Relaxed point defects in Zr3Ni3Sb4 (I-43d)

Each is one defect in a periodic cell, named by the atoms that it adds and removes. Nearby atoms may have rearranged, and its site needn't be the most stable one. Unless it was free, the lattice is the bulk crystal's, which may come from another functional.

Co in place of one Ni atom (CoNi47Sb64Zr48, charge -1), relaxed in r2SCAN:
160
Lattice="9.0928 9.0928 -9.0928 9.0928 9.0928 9.0928 9.0928 -9.0928 -9.0928" pbc="T T T"
Ni 17.049 0 -15.914
Sb 15.174 1.531 -15.172
Zr 18.186 2.273 -14.777
Zr 15.91 -1.14 -13.639
Ni 15.912 3.409 -13.64
Sb 14.374 -3.809 -12.906
Sb 12.902 -0.734 -12.901
Zr 13.638 2.276 -12.498
Sb 16.651 1.535 -12.103
Sb 19.725 3.009 -12.107
Ni 12.497 -4.539 -11.372
Ni 14.777 0.003 -11.366
Zr 17.057 4.548 -11.362
Ni 21.601 4.543 -11.374
Ni 12.508 4.551 -11.362
Sb 16.649 -1.532 -10.628
Sb 10.632 6.082 -10.625
Sb 19.722 6.069 -10.632
Zr 13.636 -2.272 -10.233
Ni 18.189 2.273 -10.229
Zr 13.646 6.827 -10.216
Zr 22.731 6.815 -10.233
Sb 12.902 0.738 -9.829
Sb 14.38 3.814 -9.824
Zr 11.365 -5.683 -9.096
Ni 11.366 -1.136 -9.095
Zr 15.916 1.15 -9.089
Zr 11.367 3.408 -9.092
Zr 20.456 3.408 -9.092
Ni 15.914 5.687 -9.09
Ni 20.461 7.949 -9.104
Ni 11.366 7.958 -9.092
Sb 9.832 0.737 -8.356
Sb 8.353 3.809 -8.354
Sb 17.453 3.818 -8.355
Sb 18.932 9.825 -8.349
Zr 9.089 -2.273 -7.961
Ni 13.638 2.273 -7.953
Zr 9.092 6.819 -7.955
Zr 18.163 6.872 -7.939
Sb 12.1 -3.012 -7.56
Sb 15.174 -1.534 -7.559
Sb 12.101 6.079 -7.555
Sb 21.19 6.08 -7.561
Sb 15.167 7.565 -7.553
Sb 24.267 7.56 -7.56
Ni 10.226 -4.547 -6.824
Ni 7.956 0 -6.821
Zr 12.504 0.001 -6.819
Ni 17.048 0 -6.821
Ni 10.226 4.546 -6.817
Ni 19.321 4.545 -6.811
Zr 14.773 4.55 -6.815
Zr 12.511 9.094 -6.819
Co 17.048 9.093 -6.824
Zr 21.592 9.094 -6.818
Sb 12.1 -6.08 -6.086
Sb 6.081 1.531 -6.081
Sb 15.174 1.532 -6.08
Sb 12.1 3.012 -6.079
Sb 21.198 3.014 -6.081
Sb 15.167 10.618 -6.084
Sb 21.189 12.106 -6.077
Ni 13.639 -2.274 -5.685
Zr 9.09 2.271 -5.677
Zr 18.185 2.277 -5.685
Ni 13.636 6.809 -5.677
Ni 22.732 6.822 -5.686
Zr 18.164 11.316 -5.699
Sb 8.354 -3.812 -5.285
Sb 9.83 -0.737 -5.283
Sb 8.353 5.281 -5.281
Sb 17.44 5.284 -5.283
Sb 9.83 8.354 -5.285
Sb 18.928 8.363 -5.29
Zr 20.453 5.702 -4.552
Zr 15.932 7.968 -4.596
Ni 15.913 12.497 -4.55
Zr 11.37 -3.407 -4.545
Zr 6.818 -1.14 -4.541
Zr 15.912 -1.148 -4.548
Ni 11.366 1.134 -4.546
Ni 6.815 3.408 -4.549
Ni 15.911 3.405 -4.546
Zr 11.368 5.685 -4.541
Ni 11.365 10.226 -4.549
Ni 20.461 10.236 -4.536
Sb 5.288 -3.807 -3.806
Sb 12.901 -0.74 -3.81
Sb 14.377 5.277 -3.8
Sb 12.906 8.352 -3.81
Ni 9.093 -2.276 -3.411
Zr 4.546 2.272 -3.405
Zr 13.636 2.271 -3.406
Ni 9.091 6.819 -3.408
Ni 18.182 6.823 -3.413
Zr 13.644 11.358 -3.421
Sb 7.55 1.532 -3.004
Sb 16.65 1.532 -3.011
Sb 10.625 3.008 -3.009
Sb 19.719 3.015 -3.014
Sb 16.655 10.625 -3.013
Sb 19.721 12.116 -3.007
Ni 5.683 -0.01 -2.275
Zr 10.223 -0.005 -2.266
Ni 14.777 -0.004 -2.275
Zr 7.952 4.544 -2.272
Ni 12.497 4.54 -2.271
Zr 17.045 4.551 -2.274
Zr 10.227 9.089 -2.272
Ni 14.775 9.101 -2.273
Zr 19.315 9.094 -2.277
Zr 17.057 13.639 -2.276
Sb 7.563 -1.533 -1.533
Sb 10.626 6.076 -1.533
Sb 19.717 6.084 -1.538
Sb 16.64 7.558 -1.543
Ni 9.092 2.27 -1.133
Ni 18.185 2.273 -1.137
Zr 13.639 6.82 -1.14
Ni 18.187 11.368 -1.134
Sb 3.815 0.739 -0.736
Sb 12.903 0.732 -0.737
Sb 5.282 3.816 -0.747
Sb 14.372 3.808 -0.733
Sb 12.898 9.828 -0.737
Sb 14.378 12.9 -0.739
Zr 15.913 1.141 0.002
Zr 11.358 3.393 0.008
Ni 6.818 5.686 -0.002
Ni 15.908 5.683 0.001
Ni 11.364 7.953 0
Zr 15.914 10.233 -0.002
Ni 15.912 14.775 0
Zr 6.845 1.125 0.054
Sb 0.739 0.738 0.738
Sb 8.347 3.807 0.736
Sb 17.444 3.809 0.735
Sb 9.831 9.828 0.738
Ni 4.543 2.283 1.132
Ni 13.638 2.27 1.141
Zr 9.091 6.814 1.14
Ni 13.639 11.364 1.137
Sb 12.104 6.079 1.535
Sb 15.174 7.56 1.536
Zr 5.68 4.538 2.271
Ni 10.228 4.545 2.264
Zr 14.767 4.544 2.277
Zr 12.504 9.094 2.274
Zr 14.767 13.637 2.273
Ni 13.64 6.82 3.411
Sb 8.361 5.273 3.81
Sb 9.829 8.357 3.809
Zr 11.366 5.687 4.548
Ni 11.365 10.231 4.545
Sb 5.289 5.279 5.278
Sb 12.897 8.354 5.285
Ni 9.095 6.819 5.684
Zr 10.227 9.093 6.822
Sb 7.557 7.557 7.557

One Ni vacancy (Ni23Sb32Zr24), relaxed in r2SCAN:
79
Lattice="9.0928 9.0928 0 0 -9.0928 9.0928 9.0928 0 -9.0928" pbc="T T T"
Sb 9.834 0.738 -8.356
Sb 15.172 7.556 -7.558
Ni 7.957 0 -6.82
Zr 14.765 4.544 -6.805
Sb 12.111 3.011 -6.086
Zr 9.094 2.273 -5.689
Ni 13.637 6.827 -5.682
Sb 9.834 -0.738 -5.283
Sb 17.449 5.282 -5.283
Ni 11.37 1.138 -4.554
Zr 6.819 -1.131 -4.547
Ni 15.899 3.42 -4.541
Zr 11.364 5.698 -4.536
Sb 12.913 -0.73 -3.819
Sb 14.375 5.297 -3.803
Sb 12.895 8.359 -3.808
Ni 9.096 -2.272 -3.406
Zr 13.642 2.284 -3.425
Sb 7.557 1.537 -3.009
Sb 16.648 1.541 -3.012
Sb 10.631 3.016 -3.024
Zr 7.957 -4.546 -2.273
Ni 5.684 0 -2.269
Zr 10.241 0.015 -2.271
Ni 14.777 0 -2.278
Zr 7.956 4.546 -2.273
Ni 12.503 4.546 -2.273
Sb 10.626 -3.004 -1.525
Sb 7.555 -1.541 -1.534
Sb 10.631 6.076 -1.523
Ni 9.096 -6.821 -1.14
Zr 4.55 -2.284 -1.122
Zr 13.639 -2.271 -1.14
Ni 9.107 2.278 -1.147
Sb 3.82 0.73 -0.727
Sb 12.895 0.734 -0.738
Sb 5.287 3.798 -0.731
Sb 14.375 3.796 -0.743
Zr 11.367 -5.68 0.002
Ni 6.807 -3.42 -0.005
Ni 2.277 -1.138 0.008
Ni 11.355 -1.123 0.01
Zr 6.846 1.095 0.007
Zr 15.912 1.131 0
Zr 11.364 3.395 -0.011
Ni 6.818 5.68 0.001
Sb 8.356 -5.282 0.737
Sb 8.358 3.806 0.732
Sb 9.755 0.722 0.765
Ni 4.559 2.262 1.15
Ni 13.637 2.266 1.136
Zr 9.094 6.82 1.143
Zr 9.068 -2.266 1.176
Sb 3.018 -3.011 1.54
Sb 12.094 -3.001 1.542
Sb 6.157 -1.508 1.55
Zr 5.672 -4.544 2.258
Ni 10.229 -4.542 2.273
Zr 3.433 0 2.273
Zr 12.48 0 2.273
Ni 10.229 4.542 2.273
Sb 6.08 -7.556 3.012
Sb 6.157 1.508 2.996
Sb 12.094 3.001 3.004
Ni 4.559 -2.262 3.396
Zr 9.068 2.266 3.37
Sb 8.358 -3.806 3.815
Sb 9.755 -0.722 3.782
Ni 6.818 -5.68 4.545
Zr 2.274 -3.413 4.544
Zr 6.846 -1.095 4.539
Ni 11.355 1.123 4.536
Sb 5.287 -3.798 5.278
Zr 4.547 -6.821 5.686
Ni 9.107 -2.278 5.693
Sb 1.533 -6.089 6.072
Ni 3.41 -4.546 6.82
Zr 10.241 -0.015 6.818
Sb 7.557 -1.537 7.556
